Relaxed structures from a DFT study of Ti(NH3) adsorbed on N/Ti-terminated TiN(100)

They can include metastable forms and reference structures, such as a clean host or a free molecule. Learned potentials proposed many of the starting structures, and made any amorphous part.

A slab (H3N49Ti49), relaxed in rev-vdW-DF2 with the first 48 atoms held:
101
Lattice="10.7848 0 0 -4.148 9.9552 0 0 0 25" pbc="T T F"
N 0.01 0 6
Ti 2.084 0.415 6
N 4.158 0.83 6
Ti 6.232 1.244 6
N 8.306 1.659 6
Ti -0.405 2.074 6
N 1.669 2.489 6
Ti 3.743 2.904 6
N 5.817 3.318 6
Ti 7.891 3.733 6
N -0.82 4.148 6
Ti 1.254 4.563 6
N 3.328 4.978 6
Ti 5.402 5.392 6
N 7.476 5.807 6
Ti -1.234 6.222 6
N 0.84 6.637 6
Ti 2.914 7.052 6
N 4.988 7.466 6
Ti 7.062 7.881 6
N -1.649 8.296 6
Ti 0.425 8.711 6
N 2.499 9.126 6
Ti 4.573 9.54 6
Ti 0.01 0 8.115
N 2.084 0.415 8.115
Ti 4.158 0.83 8.115
N 6.232 1.244 8.115
Ti 8.306 1.659 8.115
N -0.405 2.074 8.115
Ti 1.669 2.489 8.115
N 3.743 2.904 8.115
Ti 5.817 3.318 8.115
N 7.891 3.733 8.115
Ti -0.82 4.148 8.115
N 1.254 4.563 8.115
Ti 3.328 4.978 8.115
N 5.402 5.392 8.115
Ti 7.476 5.807 8.115
N -1.234 6.222 8.115
Ti 0.84 6.637 8.115
N 2.914 7.052 8.115
Ti 4.988 7.466 8.115
N 7.062 7.881 8.115
Ti -1.649 8.296 8.115
N 0.425 8.711 8.115
Ti 2.499 9.126 8.115
N 4.573 9.54 8.115
Ti 2.08 0.411 10.205
N 4.171 0.821 10.232
Ti 6.252 1.245 10.214
N 1.677 2.483 10.216
Ti 3.746 2.909 10.204
N 5.817 3.318 10.234
Ti 7.889 3.728 10.204
N -0.828 4.154 10.215
Ti 5.383 5.391 10.213
N 7.463 5.816 10.232
Ti -1.23 6.227 10.204
Ti 2.903 7.037 10.224
N 4.981 7.47 10.241
Ti 7.055 7.9 10.214
N -1.649 8.296 10.234
Ti 0.431 8.693 10.213
N 2.505 9.121 10.241
Ti 4.583 9.555 10.225
N 0.014 0.012 10.259
N 8.316 1.668 10.259
Ti -0.391 2.094 10.311
Ti 1.239 4.54 10.312
N 3.318 4.969 10.261
N 0.836 6.624 10.261
Ti 4.218 0.789 12.221
Ti 1.847 2.373 12.241
Ti 5.817 3.319 12.223
Ti -0.995 4.268 12.24
Ti 7.416 5.848 12.221
Ti 4.969 7.479 12.235
Ti -1.649 8.296 12.223
Ti 2.517 9.114 12.235
Ti 8.267 1.646 12.26
Ti 3.361 4.989 12.264
Ti 0.838 6.671 12.264
Ti 6.649 9.914 12.26
N 2.123 0.377 12.377
N 6.249 1.24 12.388
N 3.795 2.881 12.372
N 7.841 3.755 12.378
N 5.384 5.397 12.388
N -1.276 6.262 12.371
N 2.905 7.039 12.403
N 7.051 7.895 12.388
N 0.435 8.696 12.388
N 4.581 9.553 12.408
N -0.355 2.148 12.535
N 1.207 4.492 12.523
Ti 0.41 3.302 14.011
H 9.515 2.333 15.933
H 0.108 1.405 15.964
N -0.241 2.374 15.953
H 0.03 2.806 16.843

A slab (H3N49Ti49, net moment 1.7 μB), relaxed in rev-vdW-DF2 with the first 48 atoms held:
101
Lattice="10.7848 0 0 -4.148 9.9552 0 0 0 25" pbc="T T F"
N 0.01 0 6
Ti 2.084 0.415 6
N 4.158 0.83 6
Ti 6.232 1.244 6
N 8.306 1.659 6
Ti -0.405 2.074 6
N 1.669 2.489 6
Ti 3.743 2.904 6
N 5.817 3.318 6
Ti 7.891 3.733 6
N -0.82 4.148 6
Ti 1.254 4.563 6
N 3.328 4.978 6
Ti 5.402 5.392 6
N 7.476 5.807 6
Ti -1.234 6.222 6
N 0.84 6.637 6
Ti 2.914 7.052 6
N 4.988 7.466 6
Ti 7.062 7.881 6
N -1.649 8.296 6
Ti 0.425 8.711 6
N 2.499 9.126 6
Ti 4.573 9.54 6
Ti 0.01 0 8.115
N 2.084 0.415 8.115
Ti 4.158 0.83 8.115
N 6.232 1.244 8.115
Ti 8.306 1.659 8.115
N -0.405 2.074 8.115
Ti 1.669 2.489 8.115
N 3.743 2.904 8.115
Ti 5.817 3.318 8.115
N 7.891 3.733 8.115
Ti -0.82 4.148 8.115
N 1.254 4.563 8.115
Ti 3.328 4.978 8.115
N 5.402 5.392 8.115
Ti 7.476 5.807 8.115
N -1.234 6.222 8.115
Ti 0.84 6.637 8.115
N 2.914 7.052 8.115
Ti 4.988 7.466 8.115
N 7.062 7.881 8.115
Ti -1.649 8.296 8.115
N 0.425 8.711 8.115
Ti 2.499 9.126 8.115
N 4.573 9.54 8.115
N 0.01 0.001 10.239
Ti 2.086 0.414 10.213
N 4.158 0.828 10.24
Ti 6.232 1.238 10.217
N 8.307 1.66 10.239
Ti -0.405 2.074 10.211
N 1.668 2.488 10.24
Ti 3.743 2.909 10.216
N 5.818 3.319 10.241
Ti 7.89 3.735 10.213
N -0.82 4.147 10.24
Ti 1.262 4.574 10.226
Ti 5.389 5.402 10.23
N 7.476 5.806 10.24
Ti -1.229 6.224 10.216
Ti 7.056 7.879 10.217
N -1.649 8.297 10.241
Ti 0.439 8.702 10.231
Ti 4.565 9.528 10.225
N 3.329 4.978 10.252
N 0.84 6.638 10.252
Ti 2.914 7.052 10.316
N 4.987 7.465 10.253
N 2.498 9.125 10.253
Ti 0.012 0.013 12.231
Ti 4.146 0.831 12.232
Ti 8.318 1.666 12.231
Ti 1.658 2.482 12.231
Ti 5.831 3.317 12.232
Ti -0.822 4.135 12.231
Ti 7.482 5.796 12.231
Ti -1.656 8.308 12.232
Ti 3.342 4.912 12.29
Ti 0.774 6.624 12.29
Ti 5.05 7.481 12.291
Ti 2.488 9.189 12.291
N 2.083 0.416 12.386
N 6.232 1.25 12.394
N -0.405 2.074 12.387
N 3.744 2.898 12.395
N 7.893 3.732 12.386
N 1.238 4.537 12.372
N 5.428 5.376 12.371
N -1.239 6.221 12.395
N 2.914 7.053 12.361
N 7.066 7.883 12.394
N 0.4 8.728 12.371
N 4.59 9.566 12.37
Ti 2.889 7.023 14.279
H 1.967 5.781 16.532
N 2.568 6.612 16.463
H 2.09 7.383 16.947
H 3.439 6.411 16.969

A slab (H3N49Ti49, net moment 1.6 μB), relaxed in rev-vdW-DF2 with the first 48 atoms held:
101
Lattice="10.7848 0 0 -4.148 9.9552 0 0 0 25" pbc="T T F"
N 0.01 0 6
Ti 2.084 0.415 6
N 4.158 0.83 6
Ti 6.232 1.244 6
N 8.306 1.659 6
Ti -0.405 2.074 6
N 1.669 2.489 6
Ti 3.743 2.904 6
N 5.817 3.318 6
Ti 7.891 3.733 6
N -0.82 4.148 6
Ti 1.254 4.563 6
N 3.328 4.978 6
Ti 5.402 5.392 6
N 7.476 5.807 6
Ti -1.234 6.222 6
N 0.84 6.637 6
Ti 2.914 7.052 6
N 4.988 7.466 6
Ti 7.062 7.881 6
N -1.649 8.296 6
Ti 0.425 8.711 6
N 2.499 9.126 6
Ti 4.573 9.54 6
Ti 0.01 0 8.115
N 2.084 0.415 8.115
Ti 4.158 0.83 8.115
N 6.232 1.244 8.115
Ti 8.306 1.659 8.115
N -0.405 2.074 8.115
Ti 1.669 2.489 8.115
N 3.743 2.904 8.115
Ti 5.817 3.318 8.115
N 7.891 3.733 8.115
Ti -0.82 4.148 8.115
N 1.254 4.563 8.115
Ti 3.328 4.978 8.115
N 5.402 5.392 8.115
Ti 7.476 5.807 8.115
N -1.234 6.222 8.115
Ti 0.84 6.637 8.115
N 2.914 7.052 8.115
Ti 4.988 7.466 8.115
N 7.062 7.881 8.115
Ti -1.649 8.296 8.115
N 0.425 8.711 8.115
Ti 2.499 9.126 8.115
N 4.573 9.54 8.115
Ti 2.09 0.417 10.217
Ti -0.41 2.072 10.216
N 1.67 2.49 10.24
Ti 3.757 2.894 10.23
Ti 7.883 3.721 10.227
N -0.819 4.149 10.24
Ti 1.256 4.561 10.213
N 3.328 4.977 10.241
Ti 5.402 5.387 10.216
N 7.477 5.808 10.24
Ti -1.234 6.222 10.211
N 0.839 6.636 10.239
Ti 2.914 7.058 10.217
N 4.988 7.468 10.24
Ti 7.06 7.882 10.213
N -1.649 8.295 10.239
Ti 0.433 8.723 10.225
Ti 4.559 9.55 10.23
N -4.138 9.954 10.241
N 4.159 0.831 10.254
Ti 6.232 1.245 10.316
N 8.306 1.658 10.251
N 5.816 3.318 10.251
N 2.5 9.127 10.254
Ti 1.664 2.5 12.231
Ti -0.817 4.162 12.231
Ti 3.314 4.98 12.231
Ti 7.488 5.815 12.231
Ti 0.828 6.63 12.231
Ti 5 7.466 12.231
Ti -1.651 8.283 12.231
Ti -4.13 9.943 12.231
Ti 4.095 0.815 12.291
Ti 8.374 1.671 12.289
Ti 5.802 3.386 12.289
Ti 2.509 9.062 12.291
N 2.079 0.413 12.394
N 6.232 1.244 12.363
N -0.399 2.075 12.395
N 3.718 2.92 12.371
N 7.908 3.759 12.374
N 1.253 4.564 12.385
N 5.402 5.398 12.395
N -1.234 6.222 12.387
N 2.914 7.047 12.394
N 7.063 7.88 12.385
N 0.408 8.686 12.371
N 4.598 9.523 12.371
Ti 6.27 1.303 14.277
H 7.236 2.852 16.267
N 6.711 1.974 16.37
H 7.3 1.32 16.901
H 5.873 2.176 16.93

A slab (H3N49Ti49), relaxed in rev-vdW-DF2 with the first 48 atoms held:
101
Lattice="10.7848 0 0 -4.148 9.9552 0 0 0 25" pbc="T T F"
N 0.01 0 6
Ti 2.084 0.415 6
N 4.158 0.83 6
Ti 6.232 1.244 6
N 8.306 1.659 6
Ti -0.405 2.074 6
N 1.669 2.489 6
Ti 3.743 2.904 6
N 5.817 3.318 6
Ti 7.891 3.733 6
N -0.82 4.148 6
Ti 1.254 4.563 6
N 3.328 4.978 6
Ti 5.402 5.392 6
N 7.476 5.807 6
Ti -1.234 6.222 6
N 0.84 6.637 6
Ti 2.914 7.052 6
N 4.988 7.466 6
Ti 7.062 7.881 6
N -1.649 8.296 6
Ti 0.425 8.711 6
N 2.499 9.126 6
Ti 4.573 9.54 6
Ti 0.01 0 8.115
N 2.084 0.415 8.115
Ti 4.158 0.83 8.115
N 6.232 1.244 8.115
Ti 8.306 1.659 8.115
N -0.405 2.074 8.115
Ti 1.669 2.489 8.115
N 3.743 2.904 8.115
Ti 5.817 3.318 8.115
N 7.891 3.733 8.115
Ti -0.82 4.148 8.115
N 1.254 4.563 8.115
Ti 3.328 4.978 8.115
N 5.402 5.392 8.115
Ti 7.476 5.807 8.115
N -1.234 6.222 8.115
Ti 0.84 6.637 8.115
N 2.914 7.052 8.115
Ti 4.988 7.466 8.115
N 7.062 7.881 8.115
Ti -1.649 8.296 8.115
N 0.425 8.711 8.115
Ti 2.499 9.126 8.115
N 4.573 9.54 8.115
N -0.003 0.009 10.232
Ti 2.088 0.419 10.204
Ti 6.222 1.229 10.224
N 8.3 1.663 10.241
Ti -0.412 2.093 10.214
N 1.669 2.489 10.234
Ti 3.75 2.885 10.213
N 5.823 3.314 10.241
Ti 7.901 3.748 10.225
Ti 1.251 4.559 10.204
N 3.342 4.969 10.232
Ti 5.422 5.393 10.214
N 0.848 6.631 10.216
Ti 2.916 7.057 10.204
N 4.988 7.466 10.234
Ti 7.06 7.876 10.204
N -1.657 8.302 10.216
Ti 4.553 9.539 10.213
N 4.154 0.817 10.261
N -0.816 4.16 10.259
N 7.486 5.816 10.259
Ti -1.221 6.242 10.311
Ti 0.41 8.688 10.312
N 2.488 9.117 10.261
Ti 10.734 0.04 12.221
Ti 8.288 1.672 12.235
Ti 1.67 2.489 12.223
Ti 5.836 3.306 12.235
Ti 3.389 4.937 12.221
Ti 1.018 6.521 12.241
Ti 4.987 7.467 12.223
Ti -1.825 8.416 12.24
Ti 4.156 0.864 12.264
Ti -0.817 4.107 12.261
Ti 7.438 5.794 12.26
Ti 2.531 9.137 12.264
N 2.043 0.455 12.372
N 6.224 1.232 12.403
N -0.416 2.088 12.388
N 3.754 2.889 12.388
N 7.899 3.746 12.408
N 1.294 4.525 12.377
N 5.419 5.388 12.388
N 2.966 7.029 12.372
N 7.012 7.903 12.377
N 4.555 9.545 12.388
N -1.185 6.297 12.535
N 0.377 8.64 12.524
Ti -0.417 7.449 14.011
H -0.678 5.564 15.978
H -2.062 6.485 15.972
N -1.033 6.531 15.968
H -0.744 6.971 16.847

A slab (H3N49Ti49, net moment 1.6 μB), relaxed in rev-vdW-DF2 with the first 48 atoms held:
101
Lattice="10.7848 0 0 -4.148 9.9552 0 0 0 25" pbc="T T F"
N 0.01 0 6
Ti 2.084 0.415 6
N 4.158 0.83 6
Ti 6.232 1.244 6
N 8.306 1.659 6
Ti -0.405 2.074 6
N 1.669 2.489 6
Ti 3.743 2.904 6
N 5.817 3.318 6
Ti 7.891 3.733 6
N -0.82 4.148 6
Ti 1.254 4.563 6
N 3.328 4.978 6
Ti 5.402 5.392 6
N 7.476 5.807 6
Ti -1.234 6.222 6
N 0.84 6.637 6
Ti 2.914 7.052 6
N 4.988 7.466 6
Ti 7.062 7.881 6
N -1.649 8.296 6
Ti 0.425 8.711 6
N 2.499 9.126 6
Ti 4.573 9.54 6
Ti 0.01 0 8.115
N 2.084 0.415 8.115
Ti 4.158 0.83 8.115
N 6.232 1.244 8.115
Ti 8.306 1.659 8.115
N -0.405 2.074 8.115
Ti 1.669 2.489 8.115
N 3.743 2.904 8.115
Ti 5.817 3.318 8.115
N 7.891 3.733 8.115
Ti -0.82 4.148 8.115
N 1.254 4.563 8.115
Ti 3.328 4.978 8.115
N 5.402 5.392 8.115
Ti 7.476 5.807 8.115
N -1.234 6.222 8.115
Ti 0.84 6.637 8.115
N 2.914 7.052 8.115
Ti 4.988 7.466 8.115
N 7.062 7.881 8.115
Ti -1.649 8.296 8.115
N 0.425 8.711 8.115
Ti 2.499 9.126 8.115
N 4.573 9.54 8.115
Ti 2.078 0.412 10.217
N 4.158 0.831 10.241
Ti 6.246 1.235 10.23
Ti -0.413 2.062 10.225
N 1.669 2.49 10.239
Ti 3.745 2.903 10.213
N 5.817 3.317 10.24
Ti 7.891 3.727 10.217
N -0.819 4.149 10.239
Ti 1.254 4.563 10.211
N 3.327 4.977 10.24
Ti 5.403 5.398 10.216
N 7.477 5.808 10.241
Ti -1.236 6.224 10.213
N 0.839 6.636 10.24
Ti 2.921 7.064 10.227
Ti 7.048 7.891 10.23
N -1.65 8.295 10.24
Ti 0.43 8.713 10.216
N 8.305 1.658 10.254
N 4.989 7.467 10.251
N 2.499 9.127 10.251
Ti 4.573 9.54 10.316
N -4.139 9.954 10.253
Ti 4.151 0.842 12.232
Ti 1.671 2.502 12.231
Ti 5.805 3.319 12.231
Ti -0.808 4.154 12.231
Ti 3.317 4.97 12.231
Ti 7.491 5.805 12.232
Ti 0.837 6.623 12.231
Ti -1.644 8.285 12.231
Ti 0.073 0.015 12.291
Ti 8.295 1.723 12.291
Ti 5.002 7.399 12.289
Ti 2.432 9.114 12.29
N 2.089 0.417 12.394
N 6.207 1.262 12.371
N -0.388 2.099 12.371
N 3.742 2.905 12.386
N 7.891 3.738 12.394
N 1.254 4.563 12.387
N 5.403 5.387 12.395
N -1.233 6.221 12.386
N 2.897 7.026 12.374
N 7.087 7.865 12.371
N 0.419 8.709 12.395
N 4.573 9.541 12.363
Ti 4.546 9.486 14.278
H 3.636 7.975 16.332
N 4.218 8.82 16.394
H 5.092 8.562 16.871
H 3.722 9.499 16.985

A slab (H3N49Ti49, net moment 1.6 μB), relaxed in rev-vdW-DF2 with the first 48 atoms held:
101
Lattice="10.7848 0 0 -4.148 9.9552 0 0 0 25" pbc="T T F"
N 0.01 0 6
Ti 2.084 0.415 6
N 4.158 0.83 6
Ti 6.232 1.244 6
N 8.306 1.659 6
Ti -0.405 2.074 6
N 1.669 2.489 6
Ti 3.743 2.904 6
N 5.817 3.318 6
Ti 7.891 3.733 6
N -0.82 4.148 6
Ti 1.254 4.563 6
N 3.328 4.978 6
Ti 5.402 5.392 6
N 7.476 5.807 6
Ti -1.234 6.222 6
N 0.84 6.637 6
Ti 2.914 7.052 6
N 4.988 7.466 6
Ti 7.062 7.881 6
N -1.649 8.296 6
Ti 0.425 8.711 6
N 2.499 9.126 6
Ti 4.573 9.54 6
Ti 0.01 0 8.115
N 2.084 0.415 8.115
Ti 4.158 0.83 8.115
N 6.232 1.244 8.115
Ti 8.306 1.659 8.115
N -0.405 2.074 8.115
Ti 1.669 2.489 8.115
N 3.743 2.904 8.115
Ti 5.817 3.318 8.115
N 7.891 3.733 8.115
Ti -0.82 4.148 8.115
N 1.254 4.563 8.115
Ti 3.328 4.978 8.115
N 5.402 5.392 8.115
Ti 7.476 5.807 8.115
N -1.234 6.222 8.115
Ti 0.84 6.637 8.115
N 2.914 7.052 8.115
Ti 4.988 7.466 8.115
N 7.062 7.881 8.115
Ti -1.649 8.296 8.115
N 0.425 8.711 8.115
Ti 2.499 9.126 8.115
N 4.573 9.54 8.115
Ti 6.227 1.242 10.216
N 8.307 1.66 10.24
Ti -0.391 2.065 10.23
Ti 3.736 2.891 10.227
N 5.818 3.319 10.24
Ti 7.893 3.731 10.213
N -0.821 4.147 10.241
Ti 1.254 4.557 10.216
N 3.329 4.978 10.24
Ti 5.403 5.392 10.211
N 7.476 5.807 10.239
Ti -1.234 6.228 10.217
N 0.84 6.638 10.24
Ti 2.911 7.052 10.212
N 4.988 7.465 10.239
Ti 7.07 7.893 10.225
Ti 0.411 8.72 10.23
N 2.499 9.124 10.241
Ti 4.579 9.543 10.217
N 0.011 0.001 10.254
Ti 2.085 0.415 10.317
N 4.158 0.828 10.251
N 1.668 2.488 10.251
N -1.648 8.297 10.254
Ti 8.301 1.67 12.231
Ti 5.82 3.332 12.231
Ti -0.834 4.15 12.232
Ti 3.34 4.985 12.231
Ti 7.465 5.801 12.231
Ti 0.852 6.636 12.231
Ti 4.986 7.453 12.23
Ti 2.507 9.113 12.232
Ti 4.227 0.841 12.289
Ti 1.654 2.557 12.289
Ti -1.639 8.232 12.291
Ti 6.584 9.94 12.291
N 2.084 0.414 12.364
N 6.238 1.246 12.395
N -0.43 2.09 12.371
N 3.76 2.929 12.374
N 7.89 3.734 12.385
N 1.254 4.568 12.395
N 5.403 5.392 12.387
N -1.235 6.217 12.394
N 2.916 7.05 12.385
N 7.045 7.856 12.371
N 0.45 8.694 12.371
N 4.569 9.538 12.394
Ti 2.124 0.475 14.277
H 3.137 2.008 16.257
N 2.577 1.152 16.366
H 3.137 0.481 16.907
H 1.745 1.393 16.918

A slab (H3N49Ti49, net moment 1.6 μB), relaxed in rev-vdW-DF2 with the first 48 atoms held:
101
Lattice="10.7848 0 0 -4.148 9.9552 0 0 0 25" pbc="T T F"
N 0.01 0 6
Ti 2.084 0.415 6
N 4.158 0.83 6
Ti 6.232 1.244 6
N 8.306 1.659 6
Ti -0.405 2.074 6
N 1.669 2.489 6
Ti 3.743 2.904 6
N 5.817 3.318 6
Ti 7.891 3.733 6
N -0.82 4.148 6
Ti 1.254 4.563 6
N 3.328 4.978 6
Ti 5.402 5.392 6
N 7.476 5.807 6
Ti -1.234 6.222 6
N 0.84 6.637 6
Ti 2.914 7.052 6
N 4.988 7.466 6
Ti 7.062 7.881 6
N -1.649 8.296 6
Ti 0.425 8.711 6
N 2.499 9.126 6
Ti 4.573 9.54 6
Ti 0.01 0 8.115
N 2.084 0.415 8.115
Ti 4.158 0.83 8.115
N 6.232 1.244 8.115
Ti 8.306 1.659 8.115
N -0.405 2.074 8.115
Ti 1.669 2.489 8.115
N 3.743 2.904 8.115
Ti 5.817 3.318 8.115
N 7.891 3.733 8.115
Ti -0.82 4.148 8.115
N 1.254 4.563 8.115
Ti 3.328 4.978 8.115
N 5.402 5.392 8.115
Ti 7.476 5.807 8.115
N -1.234 6.222 8.115
Ti 0.84 6.637 8.115
N 2.914 7.052 8.115
Ti 4.988 7.466 8.115
N 7.062 7.881 8.115
Ti -1.649 8.296 8.115
N 0.425 8.711 8.115
Ti 2.499 9.126 8.115
N 4.573 9.54 8.115
N 0.011 0 10.239
Ti 2.084 0.415 10.211
N 4.157 0.829 10.24
Ti 6.232 1.25 10.216
N 8.307 1.66 10.24
Ti -0.406 2.075 10.212
N 1.669 2.488 10.24
Ti 3.751 2.916 10.229
N 5.818 3.319 10.25
Ti 7.877 3.742 10.23
N -0.821 4.147 10.24
Ti 1.259 4.565 10.216
N 3.329 4.979 10.25
Ti -1.241 6.219 10.217
N 0.84 6.638 10.24
Ti 2.927 7.042 10.23
Ti 7.053 7.869 10.225
N -1.649 8.297 10.239
Ti 0.427 8.71 10.212
N 2.498 9.124 10.24
Ti 4.573 9.534 10.217
Ti 5.402 5.392 10.316
N 7.476 5.806 10.254
N 4.986 7.465 10.254
Ti 0.022 0.006 12.231
Ti 4.147 0.821 12.231
Ti 8.321 1.656 12.231
Ti 1.667 2.475 12.231
Ti -0.814 4.137 12.231
Ti 0.831 6.65 12.231
Ti -1.648 8.309 12.231
Ti 2.487 9.126 12.231
Ti 5.834 3.249 12.288
Ti 3.258 4.967 12.288
Ti 7.54 5.823 12.291
Ti 4.977 7.531 12.291
N 2.084 0.414 12.388
N 6.233 1.238 12.395
N -0.403 2.073 12.385
N 3.726 2.878 12.376
N 7.917 3.717 12.371
N 1.248 4.561 12.395
N 5.403 5.393 12.366
N -1.23 6.224 12.394
N 2.889 7.069 12.371
N 7.078 7.905 12.371
N 0.423 8.712 12.386
N 4.573 9.545 12.394
Ti 5.352 5.312 14.275
H 4.28 3.648 16.081
N 4.827 4.494 16.292
H 5.634 4.207 16.861
H 4.235 5.111 16.863

A slab (H3N49Ti49), relaxed in rev-vdW-DF2 with the first 48 atoms held:
101
Lattice="10.7848 0 0 -4.148 9.9552 0 0 0 25" pbc="T T F"
N 0.01 0 6
Ti 2.084 0.415 6
N 4.158 0.83 6
Ti 6.232 1.244 6
N 8.306 1.659 6
Ti -0.405 2.074 6
N 1.669 2.489 6
Ti 3.743 2.904 6
N 5.817 3.318 6
Ti 7.891 3.733 6
N -0.82 4.148 6
Ti 1.254 4.563 6
N 3.328 4.978 6
Ti 5.402 5.392 6
N 7.476 5.807 6
Ti -1.234 6.222 6
N 0.84 6.637 6
Ti 2.914 7.052 6
N 4.988 7.466 6
Ti 7.062 7.881 6
N -1.649 8.296 6
Ti 0.425 8.711 6
N 2.499 9.126 6
Ti 4.573 9.54 6
Ti 0.01 0 8.115
N 2.084 0.415 8.115
Ti 4.158 0.83 8.115
N 6.232 1.244 8.115
Ti 8.306 1.659 8.115
N -0.405 2.074 8.115
Ti 1.669 2.489 8.115
N 3.743 2.904 8.115
Ti 5.817 3.318 8.115
N 7.891 3.733 8.115
Ti -0.82 4.148 8.115
N 1.254 4.563 8.115
Ti 3.328 4.978 8.115
N 5.402 5.392 8.115
Ti 7.476 5.807 8.115
N -1.234 6.222 8.115
Ti 0.84 6.637 8.115
N 2.914 7.052 8.115
Ti 4.988 7.466 8.115
N 7.062 7.881 8.115
Ti -1.649 8.296 8.115
N 0.425 8.711 8.115
Ti 2.499 9.126 8.115
N 4.573 9.54 8.115
Ti 2.064 0.414 10.213
N 4.145 0.839 10.232
Ti 6.236 1.249 10.204
Ti -0.415 2.059 10.224
N 1.663 2.493 10.241
Ti 3.736 2.922 10.214
N 5.817 3.318 10.234
Ti 7.898 3.715 10.213
N -0.814 4.144 10.241
Ti 1.264 4.578 10.225
Ti 5.399 5.389 10.204
N 7.49 5.798 10.232
Ti -1.215 6.223 10.214
N 4.996 7.461 10.216
Ti 7.064 7.887 10.204
N -1.649 8.296 10.234
Ti 0.423 8.706 10.204
N 2.491 9.131 10.215
N 8.302 1.646 10.261
N 3.332 4.99 10.259
N 0.85 6.645 10.259
Ti 2.927 7.072 10.311
Ti 4.558 9.518 10.312
N 6.636 9.947 10.261
Ti 4.097 0.87 12.221
Ti 1.651 2.501 12.235
Ti 5.818 3.318 12.223
Ti -0.801 4.136 12.235
Ti 7.537 5.767 12.221
Ti 5.166 7.351 12.241
Ti -1.649 8.296 12.223
Ti 2.323 9.246 12.24
Ti 0.042 0.012 12.264
Ti 8.304 1.694 12.264
Ti 3.331 4.937 12.261
Ti 0.801 6.623 12.261
N 2.066 0.419 12.388
N 6.191 1.284 12.371
N -0.413 2.061 12.403
N 3.732 2.918 12.388
N 7.902 3.718 12.388
N 1.263 4.575 12.408
N 5.442 5.355 12.377
N -1.217 6.217 12.388
N 7.114 7.859 12.372
N 0.375 8.733 12.378
N 2.963 7.126 12.535
N 4.525 9.469 12.524
Ti 3.729 8.279 14.011
H 3.422 6.395 15.976
H 2.065 7.354 15.97
N 3.095 7.371 15.967
H 3.396 7.802 16.848

A slab (H3N49Ti49), relaxed in rev-vdW-DF2 with the first 48 atoms held:
101
Lattice="10.7848 0 0 -4.148 9.9552 0 0 0 25" pbc="T T F"
N 0.01 0 6
Ti 2.084 0.415 6
N 4.158 0.83 6
Ti 6.232 1.244 6
N 8.306 1.659 6
Ti -0.405 2.074 6
N 1.669 2.489 6
Ti 3.743 2.904 6
N 5.817 3.318 6
Ti 7.891 3.733 6
N -0.82 4.148 6
Ti 1.254 4.563 6
N 3.328 4.978 6
Ti 5.402 5.392 6
N 7.476 5.807 6
Ti -1.234 6.222 6
N 0.84 6.637 6
Ti 2.914 7.052 6
N 4.988 7.466 6
Ti 7.062 7.881 6
N -1.649 8.296 6
Ti 0.425 8.711 6
N 2.499 9.126 6
Ti 4.573 9.54 6
Ti 0.01 0 8.115
N 2.084 0.415 8.115
Ti 4.158 0.83 8.115
N 6.232 1.244 8.115
Ti 8.306 1.659 8.115
N -0.405 2.074 8.115
Ti 1.669 2.489 8.115
N 3.743 2.904 8.115
Ti 5.817 3.318 8.115
N 7.891 3.733 8.115
Ti -0.82 4.148 8.115
N 1.254 4.563 8.115
Ti 3.328 4.978 8.115
N 5.402 5.392 8.115
Ti 7.476 5.807 8.115
N -1.234 6.222 8.115
Ti 0.84 6.637 8.115
N 2.914 7.052 8.115
Ti 4.988 7.466 8.115
N 7.062 7.881 8.115
Ti -1.649 8.296 8.115
N 0.425 8.711 8.115
Ti 2.499 9.126 8.115
N 4.573 9.54 8.115
N 0.01 0 10.234
Ti 2.091 0.396 10.213
N 4.164 0.825 10.241
Ti 6.242 1.26 10.225
Ti -0.409 2.07 10.204
N 1.683 2.48 10.232
Ti 3.763 2.904 10.214
N -0.811 4.143 10.216
Ti 1.257 4.568 10.204
N 3.329 4.978 10.234
Ti 5.4 5.387 10.204
N 7.468 5.813 10.216
Ti 2.894 7.051 10.213
N 4.974 7.475 10.232
Ti 7.066 7.886 10.204
Ti 0.415 8.696 10.224
N 2.493 9.13 10.241
Ti 4.566 9.559 10.214
N 8.31 1.672 10.259
N 5.827 3.327 10.26
Ti 7.905 3.754 10.312
Ti -1.249 6.199 10.312
N 0.829 6.628 10.261
N -1.653 8.283 10.261
Ti 0.011 0 12.223
Ti 4.177 0.817 12.235
Ti 1.73 2.448 12.221
Ti -0.641 4.032 12.24
Ti 3.328 4.978 12.223
Ti 7.3 5.927 12.241
Ti 4.927 7.507 12.221
Ti 2.48 9.138 12.235
Ti 8.309 1.618 12.261
Ti 5.779 3.305 12.261
Ti 0.872 6.649 12.264
Ti -1.651 8.331 12.264
N 2.095 0.4 12.388
N 6.24 1.257 12.407
N -0.365 2.036 12.377
N 3.76 2.899 12.388
N 1.307 4.54 12.372
N 5.352 5.415 12.377
N 2.896 7.056 12.388
N 7.02 7.921 12.372
N 0.416 8.698 12.403
N 4.562 9.554 12.388
N 7.941 3.808 12.535
N -1.282 6.151 12.524
Ti 8.71 4.959 14.01
H 8.491 3.088 15.991
H 7.091 3.985 15.996
N 8.119 4.049 15.979
H 8.412 4.501 16.851
